Relaxed surfaces of Zr (R-3m)

Miller indices refer to the conventional cell with roughly a = 3.2 Å, c = 31.1 Å. A slab's termination, or an adsorbate's site, needn't be the most stable one. Unless it was free, the lattice is the bulk crystal's, which may come from another functional.

A (10-17) slab (Zr28), relaxed in r2SCAN+D4:
28
Lattice="3.2262 0 0 -1.6131 12.253 0 0 0 29.794" pbc="T T F"
Zr 0.005 9.929 7.603
Zr 1.616 0.874 7.875
Zr 1.614 4.01 8.068
Zr 1.615 7.247 8.14
Zr 1.616 11.335 9.815
Zr 0.001 2.303 10.085
Zr 0.001 5.483 10.214
Zr 0 8.622 10.392
Zr 1.614 0.609 12.231
Zr 1.614 3.81 12.437
Zr 1.614 6.967 12.66
Zr 1.612 10.158 12.801
Zr 0.002 2.088 14.598
Zr -0.002 5.27 14.825
Zr 0.002 8.47 14.969
Zr -0.002 11.652 15.196
Zr 1.614 3.582 16.993
Zr 1.612 6.773 17.134
Zr 1.613 9.929 17.357
Zr -0.001 0.877 17.563
Zr 0 5.118 19.402
Zr -0.001 8.256 19.58
Zr -0.001 11.437 19.709
Zr 1.61 2.405 19.979
Zr 1.611 6.492 21.654
Zr 1.612 9.73 21.726
Zr -0.003 0.613 21.919
Zr -0.005 3.81 22.191

A (1 0 -1 10) slab (Zr28), relaxed in r2SCAN+D4:
28
Lattice="3.2262 0 0 0 13.9417 0 0 0 28.5037" pbc="T T F"
Zr 0 0.869 7.853
Zr 0 11.562 8.004
Zr 0 8.29 8.254
Zr 0 4.855 8.549
Zr 1.613 2.53 9.802
Zr 1.613 13.247 10.004
Zr 1.613 10.088 10.198
Zr 1.613 6.799 10.38
Zr 0 4.457 11.738
Zr 0 1.046 12.122
Zr 0 11.827 12.398
Zr 0 8.663 12.531
Zr 1.613 6.275 13.769
Zr 1.613 3.018 14.038
Zr 1.613 13.667 14.465
Zr 1.613 10.41 14.735
Zr 0 8.022 15.972
Zr 0 4.858 16.106
Zr 0 1.697 16.381
Zr 0 12.228 16.766
Zr 1.613 9.886 18.124
Zr 1.613 6.597 18.305
Zr 1.613 3.438 18.499
Zr 1.613 0.213 18.702
Zr 0 11.83 19.955
Zr 0 8.395 20.249
Zr 0 5.123 20.499
Zr 0 1.874 20.651

A (10-14) slab (Zr24), relaxed in r2SCAN+D4 with the first 11 atoms held:
24
Lattice="3.2262 0 0 0 11.0232 0 0 0 29.9037" pbc="T T F"
Zr 0 6.103 11.885
Zr 1.613 0.913 12.759
Zr 0 9.166 12.765
Zr 1.613 3.976 13.638
Zr 1.613 7.047 14.515
Zr 0 1.858 15.389
Zr 1.613 10.11 15.394
Zr 0 4.92 16.268
Zr 0 7.991 17.144
Zr 0 0.031 18.024
Zr 1.613 2.802 18.018
Zr 1.613 10.589 7.265
Zr 0 8.164 7.711
Zr 1.613 2.206 8.52
Zr 1.613 5.303 9.335
Zr 0 10.971 9.968
Zr 1.613 8.231 10.213
Zr 0 3.061 10.972
Zr 1.613 5.844 18.929
Zr 1.613 8.903 19.702
Zr 1.613 0.911 20.584
Zr 0 3.76 20.592
Zr 0 6.87 21.356
Zr 0 9.859 22.151

A (0001) slab (Zr8), relaxed in r2SCAN+D4:
8
Lattice="3.2262 0 0 -1.6131 2.794 0 0 0 33.1398" pbc="T T F"
Zr 0 0 7.593
Zr 1.613 0.931 10.051
Zr 0 1.863 12.686
Zr 0 0 15.278
Zr 0 1.863 17.861
Zr 0 0 20.454
Zr 1.613 0.931 23.089
Zr 0 1.863 25.547

A (01-12) slab (Zr24), relaxed in r2SCAN+D4:
24
Lattice="3.2262 0 0 0 10.5406 0 0 0 30.1279" pbc="T T F"
Zr 0 8.618 7.614
Zr 1.613 5.968 8.1
Zr 0 3.189 8.486
Zr 1.613 0.434 8.965
Zr 1.613 8.109 10.253
Zr 0 5.379 10.702
Zr 1.613 2.686 11.119
Zr 0 10.509 11.64
Zr 0 7.616 13.007
Zr 1.613 4.902 13.45
Zr 0 2.196 13.899
Zr 1.613 10.017 14.377
Zr 1.613 7.115 15.751
Zr 0 4.395 16.229
Zr 1.613 1.689 16.678
Zr 0 9.515 17.121
Zr 0 6.622 18.488
Zr 1.613 3.905 19.009
Zr 0 1.211 19.426
Zr 1.613 9.023 19.875
Zr 1.613 6.157 21.163
Zr 0 3.402 21.642
Zr 1.613 0.623 22.028
Zr 0 8.513 22.513

A (01-15) slab (Zr24), relaxed in r2SCAN+D4:
24
Lattice="3.2262 0 0 1.6131 11.3718 0 0 0 28.3757" pbc="T T F"
Zr 3.226 10.673 7.61
Zr 3.226 1.924 7.874
Zr 1.613 4.747 8.039
Zr 3.226 7.529 8.204
Zr 1.613 9.587 9.979
Zr 1.613 0.913 10.323
Zr 3.226 3.65 10.446
Zr 1.613 6.403 10.616
Zr 3.226 8.339 12.571
Zr 1.613 11.092 12.821
Zr 1.613 2.501 13.026
Zr 3.226 5.236 13.23
Zr 1.613 7.211 15.146
Zr 3.226 9.946 15.349
Zr 3.226 1.355 15.554
Zr 1.613 4.108 15.805
Zr 3.226 6.044 17.76
Zr 1.613 8.796 17.93
Zr 1.613 0.161 18.053
Zr 3.226 2.86 18.397
Zr 1.613 4.918 20.172
Zr 3.226 7.7 20.336
Zr 1.613 10.523 20.502
Zr 1.613 1.774 20.766

A (10-11) slab (Zr24), relaxed in r2SCAN+D4:
24
Lattice="3.2262 0 0 -1.6131 10.4164 0 0 0 30.5372" pbc="T T F"
Zr 0 3.636 7.764
Zr 1.613 8.924 8.086
Zr 1.613 1.209 8.7
Zr 0 6.44 9.118
Zr 1.613 3.971 10.334
Zr 0 9.208 10.756
Zr 0 1.476 11.429
Zr 1.613 6.724 11.849
Zr 0 4.221 13.121
Zr 1.613 9.442 13.541
Zr 1.613 1.704 14.203
Zr 0 6.943 14.645
Zr 1.613 4.472 15.892
Zr 0 9.711 16.334
Zr 0 1.974 16.996
Zr 1.613 7.195 17.416
Zr 0 4.691 18.688
Zr 1.613 9.94 19.109
Zr 1.613 2.208 19.781
Zr 0 7.445 20.203
Zr 1.613 4.975 21.42
Zr 0 10.207 21.837
Zr 0 2.492 22.452
Zr 1.613 7.779 22.773

A (01-18) slab (Zr28), relaxed in r2SCAN+D4:
28
Lattice="3.2262 0 0 0 12.7729 0 0 0 30.1291" pbc="T T F"
Zr 0 4.972 7.777
Zr 1.613 7.698 8.289
Zr 1.613 11.1 8.323
Zr 0 1.025 9.013
Zr 1.613 3.619 9.949
Zr 0 9.514 10.388
Zr 0 6.326 10.521
Zr 1.613 12.186 11.209
Zr 0 1.971 12.107
Zr 1.613 4.675 12.823
Zr 1.613 7.865 12.789
Zr 0 10.532 13.495
Zr 1.613 0.324 14.352
Zr 0 3 15.079
Zr 0 6.247 15.05
Zr 1.613 8.923 15.778
Zr 0 11.489 16.634
Zr 1.613 1.383 17.34
Zr 1.613 4.573 17.306
Zr 0 7.277 18.022
Zr 1.613 9.834 18.92
Zr 0 2.922 19.608
Zr 0 12.507 19.741
Zr 1.613 5.629 20.18
Zr 0 8.223 21.116
Zr 1.613 1.55 21.84
Zr 1.613 10.921 21.807
Zr 0 4.275 22.352

A (0 1 -1 11) slab (Zr28), relaxed in r2SCAN+D4:
28
Lattice="3.2262 0 0 1.6131 14.5803 0 0 0 28.0884" pbc="T T F"
Zr 1.613 2.673 7.735
Zr 3.226 9.86 8.025
Zr 3.226 13.159 8.4
Zr 3.226 5.208 8.632
Zr 3.226 0.953 9.646
Zr 1.613 7.953 9.76
Zr 1.613 11.239 10.224
Zr 1.613 3.497 10.715
Zr 3.226 13.624 11.564
Zr 3.226 5.971 11.716
Zr 3.226 9.161 12.181
Zr 3.226 1.58 12.748
Zr 1.613 11.633 13.425
Zr 1.613 4.049 13.845
Zr 1.613 7.157 14.243
Zr 3.226 14.153 14.664
Zr 3.226 9.626 15.341
Zr 3.226 2.045 15.908
Zr 3.226 5.235 16.372
Zr 1.613 12.163 16.524
Zr 1.613 7.709 17.373
Zr 3.226 14.547 17.864
Zr 1.613 3.253 18.329
Zr 3.226 10.253 18.442
Zr 3.226 5.998 19.457
Zr 1.613 12.628 19.689
Zr 3.226 1.346 20.063
Zr 1.613 8.532 20.354

A (1 1 -2 12) slab (Zr32), relaxed in r2SCAN+D4:
32
Lattice="5.588 0 0 1.8627 12.2175 0 0 0 24.597" pbc="T T F"
Zr 5.495 3.721 7.736
Zr 6.464 6.787 7.701
Zr 4.573 0.726 7.835
Zr 5.552 9.855 7.777
Zr 3.8 6.002 8.806
Zr 2.626 9.005 8.833
Zr 3.686 12.046 8.846
Zr 2.741 2.93 8.851
Zr 0.929 5.165 10.236
Zr 5.605 2.099 10.319
Zr 5.514 8.202 10.295
Zr 6.51 11.266 10.326
Zr 2.777 1.237 11.494
Zr 3.729 4.295 11.532
Zr 2.742 7.319 11.549
Zr 3.665 10.397 11.516
Zr 0.983 3.485 13.048
Zr 5.648 0.407 13.081
Zr 5.584 6.509 13.065
Zr 6.536 9.567 13.103
Zr 3.799 2.602 14.302
Zr 3.708 8.706 14.278
Zr 4.666 11.756 14.27
Zr 2.796 5.639 14.361
Zr 6.572 7.874 15.746
Zr 1.099 1.799 15.764
Zr 5.513 4.802 15.791
Zr 1.902 10.976 15.751
Zr 3.762 0.949 16.82
Zr 4.74 10.078 16.762
Zr 2.849 4.017 16.896
Zr 3.818 7.083 16.861

A (11-23) slab (Zr28), relaxed in r2SCAN+D4:
28
Lattice="5.588 0 0 -0.9313 10.4993 0 0 0 25.7591" pbc="T T F"
Zr -0.102 6.604 7.836
Zr 3.543 8.969 8.085
Zr 1.131 0.949 8.438
Zr 4.7 3.622 8.762
Zr 2.75 6.15 9.108
Zr 1.015 8.721 9.624
Zr 3.709 0.802 9.918
Zr 1.854 3.359 10.2
Zr -0.04 5.844 10.736
Zr 3.755 8.414 11.075
Zr 0.944 0.565 11.481
Zr 4.647 3.091 11.815
Zr 2.8 5.658 12.325
Zr 0.934 8.217 12.725
Zr 3.722 0.3 13.034
Zr 1.856 2.859 13.434
Zr 0.009 5.426 13.944
Zr 3.712 7.951 14.278
Zr 0.902 0.103 14.685
Zr 4.697 2.672 15.023
Zr 2.803 5.158 15.559
Zr 0.947 7.715 15.841
Zr 2.711 10.295 16.135
Zr 1.906 2.366 16.651
Zr -0.043 4.895 16.997
Zr 3.525 7.567 17.322
Zr 0.182 10.047 17.674
Zr 4.758 1.912 17.923

A (11-26) slab (Zr28), relaxed in r2SCAN+D4:
28
Lattice="5.588 0 0 1.8627 10.8647 0 0 0 25.0121" pbc="T T F"
Zr 3.95 0.427 7.725
Zr 2.736 5.884 7.772
Zr 2.116 2.688 8.383
Zr 6.294 8.116 8.384
Zr 2.825 10.628 8.95
Zr 5.454 5.231 9.057
Zr 4.855 2.304 9.834
Zr 3.715 7.709 9.896
Zr 2.658 4.695 10.539
Zr 5.716 10.198 10.522
Zr 1.984 1.732 11.272
Zr 6.473 7.206 11.341
Zr 5.508 4.296 12.132
Zr 2.854 9.731 12.128
Zr 4.737 1.299 12.88
Zr 3.665 6.729 12.884
Zr 2.673 3.863 13.74
Zr 5.634 9.254 13.671
Zr 1.998 0.9 14.473
Zr 6.391 6.262 14.49
Zr 2.805 8.751 15.116
Zr 5.39 3.292 15.178
Zr 4.791 0.365 15.955
Zr 3.694 5.832 16.062
Zr 2.541 2.908 16.629
Zr 5.813 8.344 16.629
Zr 3.783 10.576 17.24
Zr 6.295 5.169 17.287
